Relaxed surfaces of ScMo2Co3Ge3 (Imm2)

Miller indices refer to the conventional cell with roughly a = 4.0 Å, b = 12.0 Å, c = 5.6 Å. A slab's termination, or an adsorbate's site, needn't be the most stable one. Unless it was free, the lattice is the bulk crystal's, which may come from another functional.

A (101) slab (12 Co, 12 Ge, 8 Mo and 4 Sc atoms), relaxed in r2SCAN+rVV10 with the first 18 atoms held:
36
Lattice="6.8925 0 0 -3.4576 5.9625 0 0 0 26.3004" pbc="T T F"
Ge 3.448 2.031 10.698
Ge 0.027 4.001 10.698
Ge 3.425 5.946 10.74
Co 4.554 0.115 11.484
Co -2.185 3.997 11.484
Co 1.093 1.897 11.614
Mo 2.307 0.035 12.329
Mo -1.127 2.013 12.329
Sc 2.289 3.974 12.355
Ge 4.635 0.036 13.945
Ge -2.294 4.028 13.945
Ge 1.141 1.98 13.988
Co 2.423 0.032 14.731
Co -1.188 2.112 14.731
Co 2.243 3.894 14.862
Sc 0.005 0.008 15.603
Mo 3.457 2.032 15.577
Mo 0.023 4.01 15.577
Ge 2.289 0.05 7.676
Ge -1.105 2.005 7.676
Ge 2.276 3.95 7.673
Co 3.545 2.007 8.286
Co -0.042 4.073 8.286
Co 3.394 5.892 8.296
Mo 4.609 0.019 9.044
Mo -2.296 3.996 9.044
Sc 1.148 1.992 9.13
Ge 2.295 0.106 17.226
Ge -1.06 2.038 17.226
Ge 2.283 3.962 17.277
Co 3.594 2.043 17.959
Co -0.036 4.134 17.959
Co 3.402 5.905 18.139
Mo 4.621 0.063 18.701
Mo -2.263 4.029 18.701
Sc 1.165 2.023 18.983

A (100) slab (18 Co, 18 Ge, 12 Mo and 6 Sc atoms), relaxed in r2SCAN+rVV10:
54
Lattice="5.6116 0 0 0 11.9447 0 0 0 24.856" pbc="T T F"
Sc 0.195 0 7.291
Ge 2.712 3.972 7.323
Ge 2.712 7.972 7.323
Co 4.326 5.972 7.439
Ge 3.109 0 7.611
Co 4.181 2.092 7.603
Mo 0.019 3.983 7.556
Mo 0.019 7.962 7.556
Co 4.181 9.852 7.603
Co 1.529 0 9.397
Ge 5.591 1.918 9.448
Mo 2.77 2.007 9.435
Co 1.268 3.9 9.443
Ge 0.005 5.972 9.43
Sc 2.826 5.972 9.352
Co 1.268 8.045 9.443
Mo 2.77 9.938 9.435
Ge 5.591 10.027 9.448
Ge 2.822 0 11.426
Co 4.119 2.086 11.442
Ge 2.755 4.012 11.415
Mo 5.571 3.981 11.445
Co 4.337 5.972 11.413
Ge 2.755 7.933 11.415
Mo 5.571 7.964 11.445
Co 4.119 9.859 11.442
Sc 0.009 0 11.452
Co 1.531 0 13.443
Mo 2.765 1.992 13.411
Ge 5.56 1.96 13.441
Co 1.313 3.886 13.414
Ge 0.016 5.972 13.43
Sc 2.815 5.972 13.404
Co 1.313 8.058 13.414
Mo 2.765 9.953 13.411
Ge 5.56 9.985 13.441
Ge 2.811 0 15.426
Co 4.074 2.072 15.413
Mo 5.576 3.966 15.421
Ge 2.785 4.054 15.408
Ge 2.785 7.89 15.408
Mo 5.576 7.979 15.421
Co 4.074 9.872 15.413
Sc 0.02 0 15.504
Co 4.335 5.972 15.459
Ge 0.303 5.972 17.245
Mo 2.824 1.99 17.3
Co 1.375 3.88 17.253
Co 1.375 8.065 17.253
Mo 2.824 9.955 17.3
Co 1.52 0 17.417
Ge 5.518 2 17.533
Ge 5.518 9.945 17.533
Sc 3.001 5.972 17.565

A (010) slab (9 Co, 9 Ge, 6 Mo and 3 Sc atoms), relaxed in r2SCAN+rVV10 with the first 9 atoms held:
27
Lattice="3.9824 0 0 0 5.6116 0 0 0 30.8429" pbc="T T F"
Mo 1.991 2.79 13.43
Ge 1.991 5.583 13.422
Co 0 4.135 13.532
Co 1.991 1.329 15.337
Ge 0 2.777 15.446
Mo 0 5.596 15.439
Ge 1.991 0.044 17.421
Sc 1.991 2.835 17.421
Co 0 4.361 17.421
Ge 0 2.783 7.38
Co 1.991 1.335 7.629
Mo 0 5.574 7.571
Mo 1.991 2.809 9.438
Co 0 4.168 9.359
Ge 1.991 5.602 9.492
Co 1.991 1.551 11.447
Ge 0 2.851 11.443
Sc 0 0.036 11.465
Ge 0 2.784 19.389
Mo 0 5.598 19.409
Co 1.991 1.324 19.506
Co 0 4.153 21.328
Mo 1.991 2.806 21.377
Ge 1.991 5.57 21.45
Ge 0 2.603 23.236
Co 1.991 1.489 23.254
Sc 0 5.471 23.529

A (031) slab (12 Co, 12 Ge, 8 Mo and 4 Sc atoms), relaxed in r2SCAN+rVV10 with the first 18 atoms held:
36
Lattice="3.9824 0 0 1.9912 10.321 0 0 0 26.3075" pbc="T T F"
Sc 3.982 0.024 10.731
Mo 1.991 3.422 10.712
Mo 3.982 6.873 10.697
Co 3.982 4.578 11.407
Co 1.991 1.268 11.614
Co 1.991 7.911 11.559
Ge 1.991 5.696 12.334
Ge 3.982 9.155 12.307
Ge 3.982 2.324 12.363
Mo 1.991 1.129 13.944
Sc 3.982 4.6 13.978
Mo 1.991 7.999 13.96
Co 3.982 9.155 14.654
Co 3.982 2.167 14.806
Co 1.991 5.845 14.861
Ge 1.991 3.411 15.555
Ge 3.982 6.901 15.61
Ge 1.991 10.272 15.582
Sc 1.991 5.779 7.357
Mo 3.982 2.294 7.58
Mo 3.982 9.196 7.596
Co 3.982 0.027 8.161
Co 1.991 3.329 8.312
Co 3.982 7.02 8.359
Ge 3.982 4.624 9.012
Ge 1.991 1.134 9.092
Ge 1.991 8.035 9.088
Mo 3.982 2.253 17.226
Mo 1.991 5.734 17.216
Sc 3.982 9.176 17.251
Co 1.991 3.424 17.916
Co 3.982 6.754 18.007
Co 3.982 0.1 18.104
Ge 3.982 4.524 18.588
Ge 1.991 1.198 18.706
Ge 1.991 7.984 18.655

A (011) slab (9 Co, 9 Ge, 6 Mo and 3 Sc atoms), relaxed in r2SCAN+rVV10 with the first 11 atoms held:
27
Lattice="3.9824 0 0 1.9912 6.5986 0 0 0 29.6604" pbc="T T F"
Co 1.991 6.471 12.052
Sc 3.982 2.398 12.529
Ge 1.991 0.587 13.316
Co 1.991 3.047 13.91
Mo 1.991 5.366 14.185
Ge 3.982 3.598 15.082
Co 3.982 6.03 15.359
Mo 1.991 1.779 15.871
Ge 1.991 6.547 16.716
Co 3.982 2.258 17.131
Sc 3.982 4.785 17.608
Sc 1.991 6.492 7.547
Ge 3.982 4.718 8.247
Co 1.991 0.684 8.829
Mo 1.991 3.047 9.09
Ge 3.982 1.231 9.969
Co 3.982 3.639 10.318
Mo 3.982 5.996 10.803
Ge 1.991 4.161 11.642
Ge 1.991 2.967 18.396
Co 1.991 5.445 18.986
Mo 3.982 1.146 19.254
Ge 3.982 6.079 20.208
Co 1.991 1.858 20.466
Mo 1.991 4.214 20.922
Ge 3.982 2.444 21.63
Co 3.982 4.695 22.096

A (001) slab (12 Co, 12 Ge, 8 Mo and 4 Sc atoms), relaxed in r2SCAN+rVV10 with the first 15 atoms held:
36
Lattice="3.9824 0 0 0 11.9447 0 0 0 25.8973" pbc="T T F"
Mo 1.991 1.981 11.491
Ge 0 3.998 11.478
Sc 1.991 5.972 11.536
Ge 0 7.947 11.478
Mo 1.991 9.963 11.491
Ge 0 0 11.55
Co 0 2.084 12.836
Co 0 9.861 12.836
Co 0 5.972 13.062
Sc 0 0 14.341
Ge 1.991 1.974 14.284
Mo 0 3.991 14.297
Mo 0 7.954 14.297
Ge 1.991 9.971 14.284
Ge 1.991 5.972 14.356
Co 0 5.972 7.556
Sc 0 0 8.616
Ge 1.991 2.038 8.661
Ge 1.991 5.972 8.676
Ge 1.991 9.907 8.661
Mo 0 3.916 8.76
Mo 0 8.029 8.76
Co 1.991 3.904 10.071
Co 1.991 8.041 10.071
Co 1.991 0 10.202
Co 1.991 3.926 15.642
Co 1.991 8.019 15.642
Co 1.991 0 15.849
Mo 1.991 1.979 17.045
Mo 1.991 9.966 17.045
Ge 0 3.98 17.081
Ge 0 7.965 17.081
Ge 0 0 17.222
Sc 1.991 5.972 17.255
Co 0 2.011 18.331
Co 0 9.934 18.331

A (051) slab (15 Co, 15 Ge, 10 Mo and 5 Sc atoms), relaxed in r2SCAN+rVV10 with the first 17 atoms held:
45
Lattice="3.9824 0 0 1.9912 15.2474 0 0 0 26.2492" pbc="T T F"
Mo 1.991 13.67 11.104
Ge 1.991 4.363 11.442
Co 3.982 14.947 11.537
Sc 3.982 10.353 11.846
Ge 3.982 0.989 12.205
Co 1.991 11.757 12.444
Mo 1.991 6.954 12.553
Ge 3.982 12.949 12.951
Co 3.982 8.152 13.174
Mo 3.982 3.586 13.303
Ge 1.991 9.527 13.64
Co 1.991 4.863 13.735
Sc 1.991 0.269 14.044
Ge 3.982 6.152 14.403
Co 3.982 1.673 14.642
Mo 1.991 12.117 14.751
Ge 1.991 2.864 15.149
Sc 1.991 15.045 7.316
Co 1.991 1.24 8.145
Mo 3.982 11.844 8.276
Ge 3.982 2.283 8.608
Co 1.991 13.01 8.795
Mo 1.991 8.529 9.031
Ge 3.982 14.397 9.224
Co 3.982 9.773 9.332
Sc 3.982 5.19 9.494
Ge 1.991 11.047 10.016
Co 1.991 6.594 10.256
Mo 1.991 1.791 10.381
Ge 3.982 7.736 10.746
Co 3.982 3.01 10.943
Co 3.982 13.316 15.345
Mo 3.982 8.797 15.524
Ge 1.991 14.676 15.802
Co 1.991 10.081 15.958
Sc 1.991 5.412 16.284
Ge 3.982 11.289 16.656
Co 3.982 6.834 16.806
Mo 3.982 1.992 16.997
Ge 1.991 8.02 17.143
Co 1.991 3.156 17.538
Mo 3.982 13.795 17.55
Ge 3.982 4.514 17.886
Co 1.991 15.067 18.046
Ge 1.991 1.018 18.543

A (130) slab (24 Co, 24 Ge, 16 Mo and 8 Sc atoms), relaxed in r2SCAN+rVV10:
72
Lattice="5.6116 0 0 0 16.8941 0 0 0 26.1628" pbc="T T F"
Co 4.44 13.003 7.565
Co 1.426 15.476 7.699
Co 4.171 6.986 7.758
Sc 5.598 2.794 8.697
Sc 2.71 11.183 8.732
Ge 5.588 0.013 8.819
Ge 2.818 2.86 8.83
Ge 0.007 5.578 8.825
Ge 2.735 8.402 8.811
Ge 5.56 11.317 8.795
Ge 2.815 14.046 8.849
Mo 2.857 0.065 8.932
Mo 2.737 5.54 8.935
Mo 0.008 8.474 8.926
Mo 0.045 14.126 8.976
Co 1.536 1.443 10.241
Co 1.309 6.953 10.247
Co 4.333 9.88 10.226
Co 4.155 4.263 10.343
Co 1.35 12.705 10.34
Co 4.119 15.451 10.251
Ge 5.593 2.803 11.6
Sc 2.825 8.452 11.645
Ge 2.783 11.25 11.619
Sc 0.034 0.013 11.667
Ge 2.837 0.023 11.684
Mo 2.791 2.818 11.692
Ge 2.786 5.633 11.698
Mo 5.598 5.611 11.686
Ge 0.03 8.456 11.671
Mo 5.591 11.262 11.67
Mo 2.795 14.08 11.687
Ge 5.589 14.083 11.729
Co 1.332 4.141 13.021
Co 4.129 12.594 13.032
Co 4.138 1.49 13.142
Co 4.357 7.036 13.074
Co 1.323 9.931 13.131
Co 1.551 15.489 13.089
Ge 2.784 8.442 14.433
Mo 2.793 0.02 14.477
Mo 5.597 2.813 14.471
Ge 0.032 5.608 14.479
Sc 2.84 5.617 14.495
Mo 5.601 8.445 14.475
Mo 2.785 11.263 14.493
Ge 5.589 11.275 14.544
Sc 0.019 14.073 14.517
Ge 2.836 14.069 14.492
Ge 5.592 16.892 14.464
Ge 2.787 2.828 14.562
Co 1.349 1.368 15.82
Co 4.156 9.82 15.823
Co 4.342 4.187 15.922
Co 1.314 7.074 15.912
Co 1.527 12.645 15.936
Co 4.114 15.572 15.916
Mo 5.543 0.091 17.228
Mo 0.051 5.566 17.231
Mo 2.851 8.398 17.187
Mo 2.814 14.051 17.236
Ge 2.813 0.053 17.338
Ge 0.012 2.771 17.333
Ge 2.782 5.618 17.344
Ge 0.009 8.479 17.313
Ge 2.754 11.208 17.368
Sc 5.516 11.341 17.431
Ge 5.541 14.123 17.351
Sc 2.792 2.837 17.466
Co 1.365 15.539 18.405
Co 4.232 7.049 18.464
Co 1.634 9.522 18.598

A (132) slab (18 Co, 18 Ge, 12 Mo and 6 Sc atoms), relaxed in r2SCAN+rVV10 with the first 18 atoms held:
54
Lattice="6.8925 0 0 -0.0166 9.7431 0 0 0 25.044" pbc="T T F"
Co 1.103 4.12 11.425
Sc 3.446 0.001 11.544
Co 5.864 0.872 11.518
Ge 1.183 1.658 11.512
Mo 5.748 3.274 11.508
Mo 1.164 6.522 11.517
Ge 5.739 8.153 11.495
Ge 3.431 4.864 11.555
Co 3.383 7.237 11.632
Co 6.845 7.373 13.412
Mo 0.03 0.033 13.505
Ge 4.605 1.664 13.482
Sc 2.295 3.254 13.532
Co 4.714 4.126 13.505
Ge 0.033 4.912 13.499
Mo 4.597 6.528 13.495
Ge 2.281 8.117 13.542
Co 2.249 0.748 13.619
Sc 5.66 3.253 7.413
Ge 5.728 8.068 7.414
Ge 1.134 1.662 7.514
Mo 3.454 0.016 7.647
Mo 1.042 6.557 7.645
Co 3.291 7.421 7.561
Co 5.757 0.683 7.698
Co 1.178 4.112 7.681
Ge 3.278 5.033 7.654
Co 2.288 0.838 9.447
Mo 0.035 0.008 9.52
Ge 4.629 1.63 9.537
Mo 2.295 3.244 9.514
Ge 6.824 4.849 9.504
Sc 4.592 6.537 9.516
Co 0.125 7.335 9.533
Co 4.526 3.985 9.578
Ge 2.318 8.149 9.563
Mo 3.465 0.012 15.488
Co 5.718 0.884 15.453
Ge 1.113 1.606 15.531
Mo 5.773 3.309 15.497
Ge 3.438 4.912 15.45
Co 3.599 7.347 15.484
Ge 5.804 8.212 15.511
Co 1.1 4.008 15.611
Sc 1.122 6.527 15.577
Co 2.402 0.902 17.339
Ge 4.499 1.823 17.343
Co 4.533 4.171 17.323
Mo 2.225 3.332 17.396
Mo 4.568 6.543 17.375
Co 6.833 7.253 17.493
Ge 2.367 8.183 17.54
Sc 0.03 0.056 17.641
Ge 6.839 4.812 17.639
